Relaxed crystal structures

CaMgGe2N4 (I-4), relaxed in r2SCAN:
{"group": "I-4", "cell": {"a": 5.12, "c": 7.594}, "sites": [["Ca", "2a", 0, 0, 0], ["Ge", "2b", 0, 0, 0.5], ["Mg", "2c", 0, 0.5, 0.25], ["Ge", "2d", 0, 0.5, 0.75], ["N", "8g", 0.3111, 0.2671, 0.1372]]}

CaGeN2 (Pna21), relaxed in PBEsol:
{"group": "Pna2_1", "cell": {"a": 5.339, "b": 7.716, "c": 5.223}, "sites": [["Ca", "4a", 0.0531, 0.6232, 0], ["Ge", "4a", 0.0583, 0.1258, 0.0306], ["N", "4a", 0.0176, 0.0879, 0.384], ["N", "4a", 0.1007, 0.6637, 0.4586]]}

LiGe2N3 (Cmc21), relaxed in PBEsol:
{"group": "Cmc2_1", "cell": {"a": 9.547, "b": 5.517, "c": 5.049}, "sites": [["Li", "4a", 0, 0.3416, 0], ["Ge", "8b", 0.1632, 0.833, 0.005], ["N", "8b", 0.1862, 0.8506, 0.3746], ["N", "4a", 0, 0.3004, 0.4013]]}

MgGeN2 (Pmc21), relaxed in r2SCAN:
{"group": "Pmc2_1", "cell": {"a": 3.135, "b": 5.769, "c": 5.173}, "sites": [["Ge", "2a", 0, 0.345, 0], ["Mg", "2b", 0.5, 0.8325, -0.0078], ["N", "2a", 0, 0.3604, 0.3587], ["N", "2b", 0.5, 0.8167, 0.3985]]}

Ge3N4 (P63/m), relaxed in PBEsol:
{"group": "P6_3/m", "cell": {"a": 8.057, "c": 3.085}, "sites": [["Ge", "6h", 0.1694, 0.7628, 0.25], ["N", "6h", 0.3304, 0.0258, 0.25], ["N", "2c", "1/3", "2/3", 0.25]]}

Ge3N4 (I-43d), relaxed in PBEsol:
{"group": "I-43d", "cell": {"a": 6.812}, "sites": [["Ge", "12b", 0.875, 0, 0.25], ["N", "16c", 0.2757, 0.2757, 0.2757]]}
